Relaxed point defects in KCuPtSe5 (P21/m)

Each is one defect in a periodic cell, named by the atoms that it adds and removes. Nearby atoms may have rearranged, and its site needn't be the most stable one. Unless it was free, the lattice is the bulk crystal's, which may come from another functional.

K in place of one Pt atom (Cu6K7Pt5Se30, charge -1), relaxed in r2SCAN+rVV10:
48
Lattice="6.1344 7.2915 -0.0262 4.2515 0 8.6044 8.0172 -7.2915 -8.6568" pbc="T T T"
Cu 11.492 -1.733 -7.646
Se 12.185 0.078 -6.337
Se 8.596 -1.905 -5.116
K 8.617 -5.439 -4.731
K 5.507 -1.66 -3.981
K 11.623 -2.15 -3.872
Se 11.825 -5.666 -3.586
Se 11.647 1.664 -3.439
Se 7.529 -3.528 -2.026
Se 13.742 -0.142 -1.987
Se 7.72 -0.034 -1.942
Se 7.786 3.777 -1.885
Se 13.902 -3.606 -1.834
Se 10.781 -4.891 -1.582
Se 9.27 -1.862 -1.578
Se 3.412 -1.895 -1.429
Se 15.473 -1.768 -1.398
Se 11.073 1.812 -1.151
Se 5.046 1.882 -1.25
Cu 14.569 1.811 -0.934
Cu 8.647 1.843 -0.825
Pt 12.221 -3.627 -0.063
Pt 6.177 0.034 -0.055
K 18.377 -0.002 -0.121
Pt 6.136 -3.646 -0.027
Pt 12.232 -0.03 -0.022
Pt 6.192 3.635 -0.01
Cu 9.761 -1.84 0.742
Cu 3.842 -1.802 0.861
Se 7.335 -1.812 1.07
Se 13.366 -1.873 1.178
Se 2.938 1.771 1.322
Se 15.009 1.89 1.355
Se 9.133 1.867 1.494
Se 7.617 4.943 1.49
Se 10.623 -3.77 1.809
Se 4.509 3.608 1.759
Se 10.683 0.038 1.861
Se 4.672 0.148 1.914
Se 10.875 3.53 1.945
Se 6.764 -1.671 3.358
Se 6.578 5.676 3.511
K 6.786 2.161 3.798
K 12.901 1.671 3.901
K 9.792 5.448 4.639
Se 9.814 1.919 5.043
Se 6.26 -0.079 6.258
Cu 6.919 1.737 7.574

K in place of one Pt atom (Cu6K7Pt5Se30, charge -3), loosely relaxed in r2SCAN+rVV10:
48
Lattice="6.1344 7.2915 -0.0262 4.2515 0 8.6044 8.0172 -7.2915 -8.6568" pbc="T T T"
Cu 11.573 -1.793 -7.609
Se 12.397 -0.018 -6.281
Se 14.543 -1.537 -5.175
Se 8.626 -1.869 -5.113
K 8.61 -5.396 -4.688
K 5.521 -1.615 -4.062
K 11.646 -2.326 -3.966
Se 11.796 -5.71 -3.586
Se 11.633 1.624 -3.477
Se 7.498 -3.51 -2.045
Se 13.726 -0.132 -2.028
Se 7.903 3.833 -2.002
Se 7.576 0.012 -1.893
Se 13.931 -3.61 -1.807
Se 10.77 -4.893 -1.578
Se 9.203 -1.805 -1.588
Se 3.518 -1.814 -1.518
Se 15.472 -1.73 -1.371
Se 11.036 1.789 -1.175
Se 5.001 2.023 -1.092
Cu 14.529 1.821 -0.912
Cu 8.595 1.889 -0.841
Pt 12.214 -3.618 -0.069
Pt 12.235 3.638 -0.082
Pt 12.234 -0.038 -0.047
Pt 6.033 0.075 0.025
Pt 6.438 3.686 -0.004
Cu 9.721 -1.865 0.72
Cu 3.965 -1.874 0.761
Se 7.263 -1.805 1.067
Se 13.409 -1.876 1.169
Se 2.333 1.193 1.397
Se 15.026 1.825 1.364
Se 9.099 1.824 1.461
Se 4.599 3.499 1.54
Se 7.743 4.953 1.556
Se 10.593 -3.789 1.791
Se 10.678 -0.002 1.828
Se 4.425 0.131 1.935
Se 10.877 3.458 1.951
Se 6.761 -1.908 3.367
K 6.701 2.211 3.699
K 12.856 1.684 3.93
K 9.786 5.42 4.58
Se 9.728 1.901 5.089
Se 6.328 -0.015 6.196
Cu 6.853 1.737 7.707
K 10.311 7.112 8.36

K in place of one Pt atom (Cu6K7Pt5Se30, charge -2, atomic moments summing to 0.7 μB), loosely relaxed in r2SCAN+rVV10:
48
Lattice="6.1344 7.2915 -0.0262 4.2515 0 8.6044 8.0172 -7.2915 -8.6568" pbc="T T T"
Cu 11.501 -1.733 -7.666
Se 12.134 0.128 -6.403
Se 8.595 -1.911 -5.163
K 8.598 -5.423 -4.779
K 11.655 -2.148 -3.959
K 5.507 -1.626 -3.977
Se 11.757 -5.636 -3.599
Se 11.626 1.638 -3.483
Se 7.566 -3.521 -2.062
Se 13.75 -0.136 -2.032
Se 7.702 -0.012 -1.958
Se 13.854 -3.602 -1.874
Se 7.783 3.763 -1.88
Se 9.275 -1.832 -1.59
Se 10.895 -5.273 -1.406
Se 3.374 -1.87 -1.441
Se 15.456 -1.781 -1.416
Se 11.074 1.811 -1.183
Se 4.974 1.918 -1.226
Cu 14.58 1.814 -0.969
Cu 8.631 1.836 -0.796
Pt 12.19 -3.667 -0.081
Pt 6.148 -3.643 -0.074
Pt 12.246 -0.033 -0.061
Pt 6.122 0.065 -0.076
Pt 6.235 3.593 0.044
K 6.307 6.955 0.087
Cu 9.743 -1.824 0.722
Cu 3.708 -1.836 0.883
Se 7.305 -1.782 1.042
Se 13.364 -1.898 1.124
Se 2.604 1.488 1.264
Se 14.958 1.924 1.338
Se 9.165 1.814 1.51
Se 7.698 4.655 1.693
Se 10.584 -3.75 1.787
Se 10.737 0.014 1.847
Se 4.53 0.148 1.828
Se 4.517 3.647 1.767
Se 10.89 3.527 1.888
Se 6.777 -1.652 3.344
Se 6.65 5.772 3.53
K 6.71 2.094 3.729
K 12.861 1.755 3.922
K 9.808 5.466 4.623
Se 9.742 1.926 5.047
Se 6.185 -0.089 6.174
Cu 6.835 1.717 7.523

K in place of one Se atom (Cu6K7Pt6Se29, charge +1), loosely relaxed in r2SCAN+rVV10:
48
Lattice="6.1344 7.2915 -0.0262 4.2515 0 8.6044 8.0172 -7.2915 -8.6568" pbc="T T T"
Pt 14.097 -0.041 -8.561
Cu 11.549 -1.844 -7.818
Se 12.453 0.043 -6.774
Se 8.707 -1.9 -5.102
K 8.343 -5.519 -4.862
K 11.743 -5.313 -4.192
K 5.572 -1.828 -3.875
K 11.67 -1.336 -3.87
Se 11.598 1.98 -3.505
Se 7.765 -3.552 -1.868
Se 13.721 -3.598 -1.884
Se 7.726 -0.081 -1.866
Se 13.874 -0.02 -1.887
Se 7.739 3.686 -1.859
Se 15.405 -1.853 -1.525
Se 3.138 -1.777 -1.447
Se 9.38 -1.796 -1.402
Se 11.241 -5.489 -1.215
Se 4.988 1.792 -1.211
Se 11.167 1.859 -1.188
Cu 8.874 -5.436 -1.033
Cu 8.761 1.795 -0.935
Pt 6.173 -3.608 0.006
Pt 6.145 0.007 0.018
Pt 12.306 0.023 -0.003
Pt 6.141 3.601 -0.006
Pt 12.23 -3.638 0.069
Cu 3.54 -1.818 0.864
Cu 9.741 -1.792 0.916
Se 7.311 -1.788 1.201
Se 13.408 -1.831 1.177
Se 7.254 5.428 1.205
Se 2.861 1.799 1.33
Se 15.129 1.828 1.332
Se 9.122 1.822 1.389
Se 4.511 3.563 1.824
Se 10.703 3.602 1.827
Se 10.618 -3.727 1.902
Se 4.519 0.062 1.885
Se 10.744 0.093 1.889
Se 6.723 -1.755 3.498
Se 6.743 5.386 3.527
K 6.946 1.699 3.741
K 12.855 1.865 3.849
K 9.784 5.035 4.715
Se 9.819 1.702 5.106
Se 5.681 -0.061 6.765
Cu 6.84 1.806 7.575

K in place of one Se atom (Cu6K7Pt6Se29, charge +3), loosely relaxed in r2SCAN+rVV10:
48
Lattice="6.1344 7.2915 -0.0262 4.2515 0 8.6044 8.0172 -7.2915 -8.6568" pbc="T T T"
Cu 11.472 -1.877 -7.935
Se 12.491 -0.075 -6.888
K 8.582 -5.77 -5.193
Se 8.573 -1.607 -5.248
K 11.649 -1.977 -4.167
K 5.486 -1.58 -3.927
Se 11.308 -5.439 -3.455
Se 11.827 2.211 -3.434
K 8.382 -3.583 -2.378
Se 13.67 -0.013 -2.137
Se 7.622 3.767 -2.081
Se 13.627 -3.62 -1.917
Se 8.042 -0.084 -1.802
Se 3.135 -1.8 -1.557
Se 15.235 -1.845 -1.631
Se 5.063 1.669 -1.267
Se 10.153 -1.203 -1.247
Se 11.154 2.231 -1.205
Se 10.929 -5.509 -1.116
Cu 8.554 2.053 -0.782
Cu 14.727 1.226 -0.461
Pt 6.256 -0.198 -0.114
Pt 12.077 0.185 -0.144
Pt 6.169 3.538 -0.117
Pt 12.107 -3.657 0.019
Pt 12.845 2.864 0.58
Cu 3.585 -1.874 0.765
Cu 9.751 -1.785 0.988
Se 13.275 -1.764 1.034
Se 7.283 5.421 1.021
Se 7.376 -2.018 1.108
Se 2.996 1.72 1.276
Se 9.093 1.93 1.481
Se 4.629 0.001 1.741
Se 14.92 2.015 1.677
Se 4.518 3.536 1.686
Se 10.794 3.638 1.837
Se 10.709 0.201 1.946
Se 10.643 -3.704 1.99
Se 6.665 5.486 3.301
Se 6.737 -1.847 3.362
K 6.575 1.897 3.883
K 12.908 1.791 4.114
K 9.675 5.58 4.653
Se 9.784 1.781 5.033
Se 5.759 -0.052 6.656
Cu 6.842 1.825 7.555
Pt 10.311 7.227 8.508

K in place of one Se atom (Cu6K7Pt6Se29, charge -1), loosely relaxed in r2SCAN+rVV10:
48
Lattice="6.1344 7.2915 -0.0262 4.2515 0 8.6044 8.0172 -7.2915 -8.6568" pbc="T T T"
Pt 14.101 -0.026 -8.513
Cu 11.656 -1.847 -8.001
Se 12.47 0.005 -6.688
Se 8.835 -1.949 -5.292
K 8.306 -5.525 -4.816
K 11.608 -5.568 -4.095
K 5.642 -1.853 -3.927
K 11.763 -1.457 -3.855
Se 11.499 1.949 -3.551
Se 13.447 -3.69 -2.133
Se 13.974 -0.047 -1.977
Se 7.769 -3.584 -1.884
Se 7.706 -0.07 -1.889
Se 7.734 3.659 -1.818
Se 15.916 -1.407 -1.708
Se 3.119 -1.771 -1.491
Se 9.384 -1.815 -1.458
Se 4.923 1.828 -1.18
Se 11.175 1.807 -1.206
Se 10.981 -5.591 -1.126
Cu 8.755 1.77 -0.89
Cu 14.742 1.827 -0.756
Pt 12.059 -3.73 -0.085
Pt 12.368 -0.047 -0.104
Pt 6.182 -3.644 -0.013
Pt 6.127 0.013 -0.002
Pt 6.135 3.609 0.038
Cu 3.571 -1.823 0.816
Cu 9.795 -1.846 0.837
Se 13.49 -1.96 0.927
Se 7.324 -1.791 1.162
Se 7.285 5.444 1.211
Se 2.837 1.84 1.346
Se 9.167 1.743 1.427
Se 15.121 1.79 1.56
Se 10.844 0.012 1.839
Se 10.715 3.584 1.804
Se 10.629 -3.737 1.943
Se 4.515 0.068 1.863
Se 4.495 3.594 1.872
Se 6.802 -1.72 3.48
Se 6.906 5.453 3.561
K 6.862 1.951 3.815
K 12.77 1.807 3.894
K 9.919 5.018 4.671
Se 9.738 1.703 5.123
Se 5.677 0.01 6.799
Cu 6.681 1.979 7.642

K in place of one Se atom (Cu6K7Pt6Se29, charge -3), loosely relaxed in r2SCAN+rVV10:
48
Lattice="6.1344 7.2915 -0.0262 4.2515 0 8.6044 8.0172 -7.2915 -8.6568" pbc="T T T"
Cu 11.594 -1.865 -7.81
Se 12.494 0.071 -6.711
Se 8.9 -1.971 -5.15
K 8.374 -5.519 -4.815
K 11.652 -5.259 -4.131
K 5.686 -1.773 -3.924
K 11.859 -1.395 -3.88
Se 11.556 1.891 -3.506
Se 13.443 -3.517 -1.997
Se 7.724 -3.557 -1.937
Se 7.773 -0.073 -1.881
Se 14.036 -0.037 -1.888
Se 7.934 3.716 -1.886
Se 3.686 -2.148 -1.472
Se 9.43 -1.87 -1.47
Se 15.989 -1.383 -1.515
Se 10.727 -5.316 -1.176
Se 5.008 1.819 -1.168
Se 11.194 1.756 -1.154
Cu 8.748 1.773 -0.848
Cu 14.553 1.894 -0.583
Pt 18.091 0.096 -0.199
Pt 6.253 3.651 -0.08
Pt 11.96 -3.635 0
Pt 12.389 -0.065 -0.032
Pt 6.206 0.009 0.009
Pt 12.371 3.589 0.006
Cu 9.819 -1.858 0.842
Cu 3.595 -1.821 0.865
Se 7.287 5.623 0.937
Se 13.474 -1.985 1.047
Se 7.364 -1.825 1.169
Se 2.802 1.798 1.245
Se 9.167 1.766 1.459
Se 15.064 1.799 1.686
Se 4.617 3.556 1.771
Se 10.825 0.01 1.876
Se 4.557 0.066 1.853
Se 10.752 3.565 1.869
Se 10.573 -3.73 2.066
Se 6.917 5.573 3.324
Se 6.867 -1.803 3.504
K 6.853 1.645 3.951
K 12.783 1.845 3.989
K 9.885 5.033 4.688
Se 9.78 1.702 5.122
Se 5.322 0.01 6.391
Cu 5.945 1.801 7.818

K in place of one Se atom (Cu6K7Pt6Se29, charge +2, atomic moments summing to 0.8 μB), loosely relaxed in r2SCAN+rVV10:
48
Lattice="6.1344 7.2915 -0.0262 4.2515 0 8.6044 8.0172 -7.2915 -8.6568" pbc="T T T"
Cu 11.458 -1.877 -7.926
Se 12.477 -0.07 -6.913
K 8.565 -5.795 -5.195
Se 8.607 -1.596 -5.232
K 11.676 -1.96 -4.165
K 5.511 -1.572 -3.921
Se 11.295 -5.43 -3.461
Se 11.81 2.202 -3.473
K 8.342 -3.597 -2.379
Se 13.675 0.001 -2.126
Se 7.636 3.757 -2.061
Se 13.644 -3.613 -1.911
Se 8.04 -0.119 -1.839
Se 3.146 -1.808 -1.554
Se 15.25 -1.831 -1.629
Se 10.15 -1.26 -1.264
Se 5.062 1.674 -1.267
Se 11.164 2.258 -1.219
Se 10.934 -5.507 -1.115
Cu 8.573 2.003 -0.813
Cu 14.729 1.234 -0.435
Pt 6.261 -0.191 -0.122
Pt 12.083 0.209 -0.13
Pt 6.156 3.548 -0.117
Pt 12.107 -3.644 0.011
Pt 12.855 2.864 0.598
Cu 3.588 -1.873 0.767
Cu 9.731 -1.775 1.005
Se 13.27 -1.749 1.042
Se 7.284 5.42 1.028
Se 7.372 -2.024 1.083
Se 2.993 1.714 1.279
Se 9.043 1.909 1.464
Se 4.639 -0.005 1.743
Se 14.896 2.045 1.702
Se 4.507 3.538 1.69
Se 10.686 0.209 1.934
Se 10.74 3.618 1.861
Se 10.647 -3.69 1.99
Se 6.718 5.451 3.326
Se 6.78 -1.804 3.355
K 6.573 1.889 3.878
K 12.87 1.807 4.105
K 9.726 5.543 4.653
Se 9.759 1.798 5.032
Se 5.767 -0.055 6.657
Cu 6.843 1.824 7.556
Pt 10.325 7.239 8.518

K in place of one Se atom (Cu6K7Pt6Se29, charge -4, atomic moments summing to 0.7 μB), loosely relaxed in r2SCAN+rVV10:
48
Lattice="6.1344 7.2915 -0.0262 4.2515 0 8.6044 8.0172 -7.2915 -8.6568" pbc="T T T"
Cu 11.655 -1.938 -7.78
Se 12.473 0.083 -6.748
Se 8.921 -1.974 -5.152
K 8.324 -5.46 -4.828
K 11.566 -5.368 -4.223
K 11.952 -1.482 -3.978
K 5.707 -1.75 -3.937
Se 11.541 1.826 -3.494
Se 13.433 -3.56 -2.032
Se 7.707 -3.542 -1.947
Se 14.036 -0.074 -1.884
Se 7.746 -0.042 -1.878
Se 7.956 3.733 -1.858
Se 3.717 -2.132 -1.505
Se 9.432 -1.863 -1.503
Se 15.995 -1.432 -1.489
Se 10.7 -5.299 -1.227
Se 11.203 1.726 -1.133
Se 5.008 1.927 -1.057
Cu 8.74 1.778 -0.811
Cu 14.538 1.887 -0.611
Pt 18.013 0.057 -0.268
Pt 11.961 -3.658 -0.018
Pt 12.41 -0.098 -0.014
Pt 6.191 0.07 0.037
Pt 12.372 3.589 0.002
Pt 6.356 3.706 0.028
Cu 3.649 -1.831 0.831
Cu 9.82 -1.826 0.804
Se 13.507 -2.039 1.04
Se 7.341 5.713 0.961
Se 7.35 -1.798 1.152
Se 2.565 1.594 1.258
Se 9.175 1.755 1.491
Se 15.042 1.808 1.67
Se 4.496 0.1 1.833
Se 10.851 -0.006 1.903
Se 4.781 3.621 1.926
Se 10.758 3.564 1.865
Se 10.543 -3.703 2.03
Se 7.088 5.834 3.371
Se 6.9 -1.798 3.502
K 6.814 1.682 3.967
K 12.758 1.876 4.019
K 9.912 4.99 4.672
Se 9.733 1.738 5.204
Se 5.258 -0.057 6.322
Cu 5.882 1.727 7.754

Cu in place of one K atom (Cu7K5Pt6Se30, charge -2), loosely relaxed in r2SCAN+rVV10:
48
Lattice="6.1344 7.2915 -0.0262 4.2515 0 8.6044 8.0172 -7.2915 -8.6568" pbc="T T T"
Cu 11.642 -1.842 -7.896
Se 12.583 0.044 -6.816
Se 8.775 -1.961 -5.177
Cu 7.659 -3.907 -5.012
K 11.729 -2.082 -3.907
K 5.564 -1.596 -3.843
Se 12.384 2.099 -3.786
Se 11.558 -5.639 -3.625
Se 7.407 -3.705 -2.006
Se 13.93 -3.657 -2.038
Se 13.677 -0.054 -2.037
Se 7.742 -0.053 -1.861
Se 7.735 3.639 -1.842
Se 15.435 -1.787 -1.598
Se 9.418 -1.726 -1.497
Se 3.228 -1.885 -1.392
Se 11.07 -5.547 -1.322
Se 4.953 1.778 -1.166
Se 10.94 1.768 -1.043
Cu 14.709 1.805 -1.009
Cu 8.583 1.782 -0.574
Pt 12.288 -3.71 -0.222
Pt 6.125 -0.035 -0.001
Pt 12.236 -0.024 -0.001
Pt 6.131 3.587 0.009
Pt 12.137 3.604 0.006
Cu 9.736 -1.726 0.83
Cu 9.758 5.378 0.903
Se 13.449 -1.883 0.994
Se 7.31 -1.879 1.116
Se 7.287 5.42 1.166
Se 15.14 1.737 1.272
Se 2.869 1.757 1.481
Se 10.671 -3.741 1.578
Se 9.085 1.762 1.729
Se 4.552 0.035 1.897
Se 4.509 3.537 1.855
Se 10.779 0.035 1.994
Se 10.708 3.546 2.044
Se 6.819 -1.815 3.467
Se 6.757 5.378 3.458
K 6.635 1.773 3.886
K 13.106 1.901 4.053
K 9.813 5.443 4.714
Se 9.678 1.847 5.106
Se 5.835 -0.132 6.702
Cu 6.769 1.756 7.772
Pt 10.367 7.227 8.546

Cu in place of one K atom (Cu7K5Pt6Se30, charge -4), loosely relaxed in r2SCAN+rVV10:
48
Lattice="6.1344 7.2915 -0.0262 4.2515 0 8.6044 8.0172 -7.2915 -8.6568" pbc="T T T"
Cu 11.608 -1.948 -7.846
Se 12.471 -0.014 -6.895
Se 8.753 -1.581 -5.276
Cu 9.218 -6.537 -4.747
K 11.794 -2.027 -4.067
K 5.669 -1.634 -4.008
Se 13.211 1.633 -4.003
Se 11.219 -5.517 -3.632
Se 13.735 0.075 -2.142
Se 7.625 -3.575 -2.042
Se 7.764 3.772 -1.976
Se 13.857 -3.64 -1.935
Se 7.543 0.036 -1.812
Se 15.648 -2.081 -1.572
Se 3.257 -1.717 -1.538
Se 9.293 -1.63 -1.507
Se 11 1.904 -1.433
Se 10.99 -5.46 -1.23
Cu 8.698 1.892 -0.92
Se 4.87 1.975 -0.92
Cu 14.608 1.865 -0.792
Cu 2.316 1.855 -0.461
Pt 12.188 0.149 -0.205
Pt 12.219 -3.606 -0.098
Pt 18.329 0.003 -0.13
Pt 12.16 3.672 -0.149
Pt 5.965 0.035 0.108
Pt 6.368 3.72 0.067
Cu 3.666 -1.784 0.762
Cu 9.703 -1.769 0.801
Se 13.406 -1.703 0.948
Se 7.237 -1.84 1.099
Se 7.374 5.585 1.167
Se 8.943 1.862 1.45
Se 15.165 1.86 1.456
Se 10.693 -3.636 1.826
Se 10.662 0.153 1.805
Se 4.7 3.564 1.808
Se 10.627 3.573 1.826
Se 2.369 1.445 1.877
Se 4.411 0.075 2.042
Se 6.875 -1.964 3.466
Se 6.997 5.63 3.589
K 12.786 1.837 3.945
K 6.532 1.873 3.89
K 9.936 5.434 4.745
Se 9.518 1.836 5.262
Se 5.842 0.019 6.713

Cu in place of one K atom (Cu7K5Pt6Se30, charge -1, atomic moments summing to 0.7 μB), loosely relaxed in r2SCAN+rVV10:
48
Lattice="6.1344 7.2915 -0.0262 4.2515 0 8.6044 8.0172 -7.2915 -8.6568" pbc="T T T"
Cu 11.595 -1.853 -7.778
Se 12.633 0.025 -6.802
Se 8.619 -2.008 -5.117
Cu 7.331 -3.957 -4.654
K 11.704 -1.976 -3.973
Se 12.043 1.701 -3.864
K 5.496 -1.491 -3.818
Se 11.639 -5.581 -3.591
Se 13.871 -3.63 -1.983
Se 13.745 -0.093 -2.004
Se 7.696 -3.575 -1.887
Se 7.745 -0.046 -1.872
Se 7.723 3.683 -1.89
Se 15.454 -1.84 -1.489
Se 3.224 -1.865 -1.414
Se 9.374 -1.798 -1.441
Se 11.106 -5.551 -1.299
Se 4.958 1.793 -1.193
Se 11.159 1.825 -1.164
Cu 14.805 1.766 -1.042
Cu 8.757 1.829 -0.858
Pt 12.262 -3.732 -0.126
Pt 6.136 -0.012 -0.009
Pt 12.267 -0.027 -0.009
Pt 6.134 3.597 -0.018
Pt 12.291 3.635 0.032
Cu 9.717 -1.799 0.889
Cu 9.732 5.422 0.885
Se 13.401 -1.917 1.099
Se 7.291 5.412 1.148
Se 7.31 -1.812 1.183
Se 15.175 1.679 1.27
Se 2.883 1.766 1.458
Se 9.085 1.789 1.482
Se 10.643 -3.796 1.699
Se 4.551 0.049 1.873
Se 10.734 0.047 1.913
Se 4.54 3.519 1.859
Se 10.709 3.547 1.921
Se 6.738 5.363 3.438
Se 6.779 -1.818 3.496
K 6.699 1.811 3.864
K 13.003 1.924 3.93
K 9.768 5.497 4.703
Se 9.749 1.877 5.096
Se 5.837 -0.119 6.673
Cu 6.767 1.766 7.749
Pt 10.388 7.229 8.542

Cu in place of one K atom (Cu7K5Pt6Se30, charge -3, atomic moments summing to 0.7 μB), loosely relaxed in r2SCAN+rVV10:
48
Lattice="6.1344 7.2915 -0.0262 4.2515 0 8.6044 8.0172 -7.2915 -8.6568" pbc="T T T"
Cu 11.631 -1.872 -7.799
Se 12.53 0.069 -6.863
Se 8.74 -1.593 -5.286
Cu 9.308 -6.419 -4.789
K 5.664 -1.672 -3.986
Se 13.263 1.679 -4.012
K 11.738 -1.933 -3.923
Se 11.293 -5.505 -3.629
Se 13.783 0.069 -2.153
Se 7.636 -3.589 -2.049
Se 13.89 -3.627 -1.934
Se 7.626 3.717 -1.873
Se 7.576 0.01 -1.817
Se 15.652 -2.037 -1.529
Se 3.159 -1.801 -1.522
Se 9.298 -1.653 -1.486
Se 11.019 1.903 -1.447
Se 10.989 -5.432 -1.239
Se 4.83 1.874 -0.959
Cu 8.717 1.873 -0.939
Cu 14.621 1.858 -0.803
Pt 12.217 0.145 -0.219
Pt 12.179 3.657 -0.15
Pt 12.195 -7.26 -0.121
Pt 12.24 -3.601 -0.104
Pt 5.998 -0.009 0.087
Pt 6.178 3.672 0.123
Cu 3.633 -1.821 0.766
Cu 9.715 -1.767 0.818
Se 13.425 -1.691 0.953
Se 7.256 -1.87 1.111
Se 7.311 5.562 1.136
Se 8.972 1.835 1.438
Se 15.183 1.883 1.437
Se 10.717 -3.634 1.821
Se 10.699 0.148 1.785
Se 2.541 1.54 1.767
Se 10.635 3.556 1.815
Se 4.45 0.027 2.011
Se 4.615 3.651 2
Se 6.858 -1.947 3.473
Se 6.912 5.776 3.51
K 6.547 1.79 3.893
K 12.798 1.843 3.963
K 9.868 5.385 4.708
Se 9.51 1.854 5.273
Se 5.778 -0.044 6.649
Cu 6.537 1.772 8.036

Cu in place of one Pt atom (Cu7K6Pt5Se30, charge -1), relaxed in r2SCAN+rVV10:
48
Lattice="6.1344 7.2915 -0.0262 4.2515 0 8.6044 8.0172 -7.2915 -8.6568" pbc="T T T"
Cu 13.712 -0.099 -8.35
Cu 11.533 -1.775 -7.786
Se 12.189 0.093 -6.53
Se 8.62 -1.921 -5.188
K 8.611 -5.559 -4.793
K 11.673 -1.929 -3.932
K 5.543 -1.794 -3.942
Se 11.745 -5.708 -3.493
Se 11.649 1.751 -3.496
Se 7.748 -0.08 -1.964
Se 13.782 -0.115 -1.956
Se 13.809 -3.657 -1.917
Se 7.722 -3.588 -1.922
Se 7.797 3.728 -1.875
Se 15.426 -1.854 -1.505
Se 9.367 -1.838 -1.484
Se 3.361 -1.884 -1.434
Se 11.143 -5.669 -1.183
Se 11.124 1.821 -1.194
Se 5.032 1.863 -1.235
Cu 14.894 1.776 -1.078
Cu 8.696 1.793 -0.899
Pt 6.176 0.023 -0.072
Pt 6.148 3.714 -0.062
Pt 12.222 -3.769 -0.043
Pt 6.162 -3.644 -0.02
Pt 12.246 -0.037 -0.035
Cu 9.739 -1.799 0.845
Cu 3.514 -1.762 0.931
Se 13.359 -1.914 1.098
Se 7.314 -1.798 1.114
Se 7.232 5.588 1.119
Se 2.907 1.797 1.302
Se 14.979 1.901 1.315
Se 9.097 1.835 1.418
Se 10.602 -3.766 1.806
Se 4.604 0.117 1.838
Se 4.513 3.59 1.779
Se 10.704 3.618 1.818
Se 10.716 0.08 1.887
Se 6.754 -1.547 3.416
Se 6.739 5.477 3.455
K 6.749 1.941 3.794
K 12.857 1.88 3.885
K 9.836 5.414 4.706
Se 9.804 1.85 5.062
Se 6.135 -0.139 6.325
Cu 6.856 1.701 7.563

Cu in place of one Pt atom (Cu7K6Pt5Se30, charge -3), loosely relaxed in r2SCAN+rVV10:
48
Lattice="6.1344 7.2915 -0.0262 4.2515 0 8.6044 8.0172 -7.2915 -8.6568" pbc="T T T"
Cu 11.549 -1.747 -7.523
Se 12.127 0.177 -6.305
Se 8.653 -1.826 -5.151
K 8.486 -5.413 -4.836
K 5.57 -1.752 -4.002
K 11.72 -2.117 -3.801
Se 11.474 -5.566 -3.631
Se 11.69 1.25 -3.644
Se 7.682 -0.059 -1.972
Se 7.649 -3.611 -1.945
Se 14.127 -0.217 -1.874
Se 7.828 3.691 -1.871
Se 13.773 -3.576 -1.736
Se 9.296 -1.841 -1.546
Se 3.365 -1.883 -1.411
Se 11.063 -5.5 -1.26
Se 16.19 -1.525 -1.26
Se 11.205 1.717 -1.252
Se 4.99 1.886 -1.208
Cu 8.711 -5.462 -1.015
Cu 8.807 1.751 -0.977
Pt 12.028 -3.69 -0.052
Pt 6.133 0.02 -0.065
Pt 12.238 3.636 -0.082
Pt 12.405 -0.073 -0.047
Pt 6.177 3.711 -0.04
Cu 9.759 -1.82 0.734
Cu 9.544 5.508 0.966
Se 13.408 -1.981 1.091
Se 7.28 -1.821 1.097
Se 7.147 5.69 1.079
Se 14.897 1.879 1.35
Se 2.963 1.798 1.386
Se 9.065 1.767 1.387
Se 10.752 0.033 1.811
Se 4.593 3.577 1.839
Se 10.646 3.576 1.792
Se 10.473 -3.736 1.868
Se 4.608 0.07 1.863
Se 6.774 -1.742 3.421
Se 6.671 5.686 3.431
K 12.844 1.762 3.891
K 6.601 2.039 4.018
K 9.801 5.515 4.626
Se 9.722 1.868 5.062
Se 6.056 -0.104 6.531
Cu 6.783 1.794 7.683
Cu 10.187 6.95 7.904

Cu in place of one Pt atom (Cu7K6Pt5Se30, charge -2, atomic moments summing to 0.7 μB), loosely relaxed in r2SCAN+rVV10:
48
Lattice="6.1344 7.2915 -0.0262 4.2515 0 8.6044 8.0172 -7.2915 -8.6568" pbc="T T T"
Cu 11.583 -1.7 -7.521
Se 12.226 0.196 -6.292
Se 8.652 -1.849 -5.165
K 8.538 -5.407 -4.793
K 5.56 -1.794 -3.989
K 11.707 -2.076 -3.801
Se 11.539 -5.556 -3.598
Se 11.699 1.304 -3.615
Se 7.674 -0.066 -1.97
Se 7.651 -3.602 -1.936
Se 13.888 -3.607 -1.863
Se 14.033 -0.155 -1.87
Se 7.781 3.702 -1.886
Se 9.282 -1.838 -1.536
Se 3.312 -1.879 -1.416
Se 16.008 -1.549 -1.273
Se 11.159 1.74 -1.252
Se 11.107 -5.503 -1.244
Se 4.992 1.864 -1.21
Cu 8.73 -5.443 -0.983
Cu 8.764 1.77 -0.984
Pt 12.241 -3.706 -0.062
Pt 6.131 0.013 -0.058
Pt 12.222 3.629 -0.085
Pt 12.339 -0.046 -0.033
Pt 6.147 3.71 -0.044
Cu 9.711 -1.812 0.766
Cu 9.544 5.501 0.958
Se 13.439 -1.898 1.118
Se 7.262 -1.839 1.103
Se 7.147 5.656 1.095
Se 2.942 1.807 1.384
Se 9.048 1.79 1.372
Se 15.025 1.923 1.36
Se 10.614 -3.712 1.794
Se 10.696 0.049 1.82
Se 4.58 0.072 1.849
Se 10.642 3.58 1.796
Se 4.577 3.577 1.85
Se 6.764 -1.783 3.419
Se 6.633 5.664 3.424
K 12.862 1.792 3.849
K 6.647 1.877 3.939
K 9.77 5.491 4.622
Se 9.739 1.854 5.069
Se 5.987 -0.128 6.56
Cu 6.804 1.767 7.662
Cu 10.11 6.909 7.994
